Relaxed structures: PtNO2F6

A uniaxial stress strained PtNO2F6 along [010]. Positive strain is tensile. Indices refer to the conventional cell of the ordered crystal (Cmmm). The atoms and the rest of the lattice relaxed, so that the only stress is the imposed one.

PtNO2F6 (Cmmm), -1.6% uniaxial strain along [010], spin-polarized, relaxed in r2SCAN+D3(BJ) (VASP):
{"group": "Cmmm", "cell": {"a": 6.564, "b": 6.767, "c": 5.584}, "sites": [["F", "4g", 0.2117, 0.5, 0], ["F", "8n", 0, 0.1952, 0.2473], ["N", "2c", 0, 0.5, 0.5], ["O", "4h", 0.1723, 0.5, 0.5], ["Pt", "2a", 0, 0, 0]]}

PtNO2F6 (Cmmm), -1.6% uniaxial strain along [010], spin-polarized, relaxed in rev-vdW-DF2 (VASP):
{"group": "Cmmm", "cell": {"a": 6.675, "b": 6.884, "c": 5.59}, "sites": [["F", "4g", 0.2132, 0.5, 0], ["F", "8n", 0, 0.193, 0.2484], ["N", "2c", 0, 0.5, 0.5], ["O", "4h", 0.1705, 0.5, 0.5], ["Pt", "2a", 0, 0, 0]]}

PtNO2F6 (Cmmm), -0.8% uniaxial strain along [010], spin-polarized, relaxed in r2SCAN+D3(BJ) (VASP):
{"group": "Cmmm", "cell": {"a": 6.55, "b": 6.822, "c": 5.56}, "sites": [["F", "4g", 0.211, 0.5, 0], ["F", "8n", 0, 0.1943, 0.2477], ["N", "2c", 0, 0.5, 0.5], ["O", "4h", 0.1726, 0.5, 0.5], ["Pt", "2a", 0, 0, 0]]}

PtNO2F6 (Cmmm), -0.8% uniaxial strain along [010], spin-polarized, relaxed in rev-vdW-DF2 (VASP):
{"group": "Cmmm", "cell": {"a": 6.66, "b": 6.94, "c": 5.57}, "sites": [["F", "4g", 0.2124, 0.5, 0], ["F", "8n", 0, 0.1919, 0.2487], ["N", "2c", 0, 0.5, 0.5], ["O", "4h", 0.1709, 0.5, 0.5], ["Pt", "2a", 0, 0, 0]]}

PtNO2F6 (Cmmm), +0.8% uniaxial strain along [010], spin-polarized, relaxed in r2SCAN+D3(BJ) (VASP):
{"group": "Cmmm", "cell": {"a": 6.527, "b": 6.932, "c": 5.517}, "sites": [["F", "4g", 0.2095, 0.5, 0], ["F", "8n", 0, 0.1923, 0.2482], ["N", "2c", 0, 0.5, 0.5], ["O", "4h", 0.1733, 0.5, 0.5], ["Pt", "2a", 0, 0, 0]]}

PtNO2F6 (Cmmm), +0.8% uniaxial strain along [010], spin-polarized, relaxed in rev-vdW-DF2 (VASP):
{"group": "Cmmm", "cell": {"a": 6.634, "b": 7.052, "c": 5.535}, "sites": [["F", "4g", 0.2111, 0.5, 0], ["F", "8n", 0, 0.1898, 0.2492], ["N", "2c", 0, 0.5, 0.5], ["O", "4h", 0.1716, 0.5, 0.5], ["Pt", "2a", 0, 0, 0]]}

PtNO2F6 (Cmmm), +1.6% uniaxial strain along [010], spin-polarized, relaxed in r2SCAN+D3(BJ) (VASP):
{"group": "Cmmm", "cell": {"a": 6.517, "b": 6.987, "c": 5.497}, "sites": [["F", "4g", 0.2089, 0.5, 0], ["F", "8n", 0, 0.1913, 0.2485], ["N", "2c", 0, 0.5, 0.5], ["O", "4h", 0.1735, 0.5, 0.5], ["Pt", "2a", 0, 0, 0]]}

PtNO2F6 (Cmmm), +1.6% uniaxial strain along [010], spin-polarized, relaxed in rev-vdW-DF2 (VASP):
{"group": "Cmmm", "cell": {"a": 6.622, "b": 7.108, "c": 5.52}, "sites": [["F", "4g", 0.2104, 0.5, 0], ["F", "8n", 0, 0.1888, 0.2494], ["N", "2c", 0, 0.5, 0.5], ["O", "4h", 0.1719, 0.5, 0.5], ["Pt", "2a", 0, 0, 0]]}

PtNO2F6 (Cmmm), +1.6% uniaxial strain along [010], other dimensions held, spin-polarized, relaxed in r2SCAN+D3(BJ) (VASP):
{"group": "Cmmm", "cell": {"a": 6.538, "b": 6.987, "c": 5.538}, "sites": [["F", "4g", 0.21, 0.5, 0], ["F", "8n", 0, 0.1912, 0.2472], ["N", "2c", 0, 0.5, 0.5], ["O", "4h", 0.173, 0.5, 0.5], ["Pt", "2a", 0, 0, 0]]}

PtNO2F6 (Cmmm), +1.6% uniaxial strain along [010], other dimensions held, spin-polarized, relaxed in rev-vdW-DF2 (VASP):
{"group": "Cmmm", "cell": {"a": 6.647, "b": 7.108, "c": 5.552}, "sites": [["F", "4g", 0.2115, 0.5, 0], ["F", "8n", 0, 0.1887, 0.2483], ["N", "2c", 0, 0.5, 0.5], ["O", "4h", 0.1713, 0.5, 0.5], ["Pt", "2a", 0, 0, 0]]}
